Relaxed structures: Pm-3m Ca3BiN(110) on Fm-3m K2PtCl6(110)

2 cells of Ca3BiN(110) on 1 of K2PtCl6(110), with [1-10] along [1-10]; the film is strained by −0.9% and −0.9% in the plane and +0.5% along its normal. The learned potential PET-MAD placed the film on the substrate, for up to three pairs of terminations. DFT then relaxed up to 6 Å on each side of the interface, with the rest of the substrate held and the rest of the film rigid, and the same atoms of each slab alone.

The interface (14 Bi, 42 Ca, 36 Cl, 12 K, 14 N and 6 Pt atoms), relaxed in r2SCAN+rVV10:
124
Lattice="6.8319 0 0 0 9.6618 0 0 0 60.48" pbc="T T F"
Cl 1.736 4.824 7.506
Cl 5.087 4.83 7.495
Cl 3.419 2.498 9.128
Pt 3.416 4.833 9.109
Cl 3.412 7.169 9.118
K 6.831 2.625 9.275
K 0 7.041 9.277
Cl 1.632 0.001 10.83
Cl 1.792 4.832 10.797
Cl 5.046 4.836 10.79
Cl 5.198 9.658 10.834
Pt 0 0.001 12.502
Cl 6.831 2.329 12.526
K 3.414 2.425 12.53
K 3.415 7.236 12.529
Cl 0.002 7.335 12.529
Cl 1.645 0 14.154
Cl 5.187 0 14.154
Cl 1.771 4.831 14.28
Cl 5.061 4.831 14.28
K 0 2.415 15.925
Cl 3.416 2.504 15.925
Pt 3.416 4.831 15.925
K 0 7.246 15.925
Cl 3.416 7.158 15.925
Cl 1.771 4.831 17.57
Cl 5.061 4.831 17.57
Cl 1.645 0 17.696
Cl 5.187 0 17.696
Pt 0 0 19.341
Cl 0 2.327 19.341
K 3.416 2.415 19.341
K 3.416 7.246 19.341
Cl 0 7.335 19.341
Cl 1.645 0 20.986
Cl 5.187 0 20.986
Cl 1.771 4.831 21.112
Cl 5.061 4.831 21.112
K 6.796 2.428 22.6
K -0.001 7.195 22.563
Cl 3.479 7.196 22.749
Cl 3.356 2.509 22.76
Pt 3.418 4.855 22.771
Cl 1.723 4.909 24.392
Cl 5.111 4.859 24.441
Cl 1.509 9.103 24.67
Cl 5.395 0.57 24.955
K 3.382 2.679 25.908
K 3.525 7.179 26.082
Pt 0.429 0.602 26.283
Cl 2.331 0.37 27.623
Cl 6.143 2.004 27.869
Cl 2.71 4.798 27.896
Cl 6.09 6.91 28.034
Ca 0.399 4.557 29.199
Ca 0.278 9.206 29.283
Ca 5.203 2.065 30.624
Ca 5.119 6.85 30.604
N 5.5 4.458 30.942
N 5.463 9.31 30.956
Bi 1.828 2.068 31.109
Bi 1.83 6.916 31.13
Ca 3.62 4.467 32.471
Ca 3.606 9.314 32.464
Ca 0.197 4.49 32.661
Ca 0.171 9.307 32.68
Ca 1.966 2.062 34.367
Bi 5.355 2.064 34.398
N 1.958 4.473 34.415
Ca 1.971 6.894 34.366
Bi 5.352 6.89 34.401
N 1.951 9.309 34.42
Ca 0.249 4.476 36.083
Ca 3.665 4.476 36.083
Ca 0.249 9.306 36.083
Ca 3.665 9.306 36.083
Bi 1.957 2.06 37.816
Ca 5.373 2.06 37.816
N 5.373 4.476 37.816
Bi 1.957 6.891 37.816
Ca 5.373 6.891 37.816
N 5.373 9.306 37.816
Ca 0.249 4.476 39.548
Ca 3.665 4.476 39.548
Ca 0.249 9.306 39.548
Ca 3.665 9.306 39.548
Ca 1.957 2.06 41.281
Bi 5.373 2.06 41.281
N 1.957 4.476 41.281
Ca 1.957 6.891 41.281
Bi 5.373 6.891 41.281
N 1.957 9.306 41.281
Ca 0.249 4.476 43.014
Ca 3.665 4.476 43.014
Ca 0.249 9.306 43.014
Ca 3.665 9.306 43.014
Bi 1.957 2.06 44.747
Ca 5.373 2.06 44.747
N 5.373 4.476 44.747
Bi 1.957 6.891 44.747
Ca 5.373 6.891 44.747
N 5.373 9.306 44.747
Ca 0.249 4.476 46.479
Ca 3.665 4.476 46.479
Ca 0.249 9.306 46.479
Ca 3.665 9.306 46.479
Ca 1.97 2.062 48.194
Bi 5.324 2.062 48.179
N 1.962 4.476 48.174
Ca 1.97 6.893 48.194
Bi 5.324 6.893 48.179
N 1.962 9.307 48.174
Ca 0.168 4.476 49.791
Ca 0.168 9.306 49.791
Ca 3.573 4.477 50.076
Ca 3.573 9.308 50.076
Bi 1.876 2.063 51.618
N 5.523 4.476 51.627
Bi 1.876 6.894 51.618
N 5.523 9.307 51.627
Ca 5.2 2.063 51.677
Ca 5.2 6.894 51.677
Ca 0.419 4.479 52.991
Ca 0.419 9.31 52.991

The strained slab of Pm-3m Ca3BiN(110) alone (14 Bi, 42 Ca and 14 N atoms), relaxed in r2SCAN+rVV10:
70
Lattice="6.8319 0 0 0 9.6618 0 0 0 38.4" pbc="T T F"
Ca 0.421 4.5 7.489
Ca 0.421 9.331 7.489
Bi 1.858 2.084 8.842
Ca 5.198 2.084 8.809
N 5.52 4.499 8.846
Bi 1.858 6.915 8.842
Ca 5.198 6.915 8.809
N 5.52 9.33 8.846
Ca 3.552 4.499 10.402
Ca 3.552 9.33 10.402
Ca 0.149 4.499 10.681
Ca 0.149 9.329 10.681
Ca 1.947 2.083 12.285
Bi 5.304 2.083 12.27
N 1.94 4.499 12.278
Ca 1.948 6.914 12.285
Bi 5.304 6.914 12.27
N 1.939 9.329 12.278
Ca 0.229 4.498 14.002
Ca 3.644 4.498 14.002
Ca 0.229 9.329 14.002
Ca 3.644 9.329 14.002
Bi 1.936 2.083 15.735
Ca 5.352 2.083 15.735
N 5.352 4.498 15.735
Bi 1.936 6.914 15.735
Ca 5.352 6.914 15.735
N 5.352 9.329 15.735
Ca 0.229 4.498 17.468
Ca 3.644 4.498 17.468
Ca 0.229 9.329 17.468
Ca 3.644 9.329 17.468
Ca 1.936 2.083 19.2
Bi 5.352 2.083 19.2
N 1.936 4.498 19.2
Ca 1.936 6.914 19.2
Bi 5.352 6.914 19.2
N 1.936 9.329 19.2
Ca 0.229 4.498 20.933
Ca 3.644 4.498 20.933
Ca 0.229 9.329 20.933
Ca 3.644 9.329 20.933
Bi 1.936 2.083 22.666
Ca 5.352 2.083 22.666
N 5.352 4.498 22.666
Bi 1.936 6.914 22.666
Ca 5.352 6.914 22.666
N 5.352 9.329 22.666
Ca 0.229 4.498 24.399
Ca 3.644 4.498 24.399
Ca 0.229 9.329 24.399
Ca 3.644 9.329 24.399
Ca 1.95 2.085 26.114
Bi 5.304 2.085 26.098
N 1.941 4.499 26.093
Ca 1.95 6.916 26.114
Bi 5.304 6.915 26.098
N 1.941 9.33 26.093
Ca 0.148 4.498 27.71
Ca 0.148 9.329 27.71
Ca 3.553 4.5 27.995
Ca 3.553 9.331 27.995
Bi 1.856 2.086 29.537
N 5.503 4.499 29.546
Bi 1.856 6.917 29.537
N 5.503 9.33 29.546
Ca 5.179 2.086 29.596
Ca 5.179 6.917 29.596
Ca 0.398 4.502 30.91
Ca 0.398 9.333 30.91
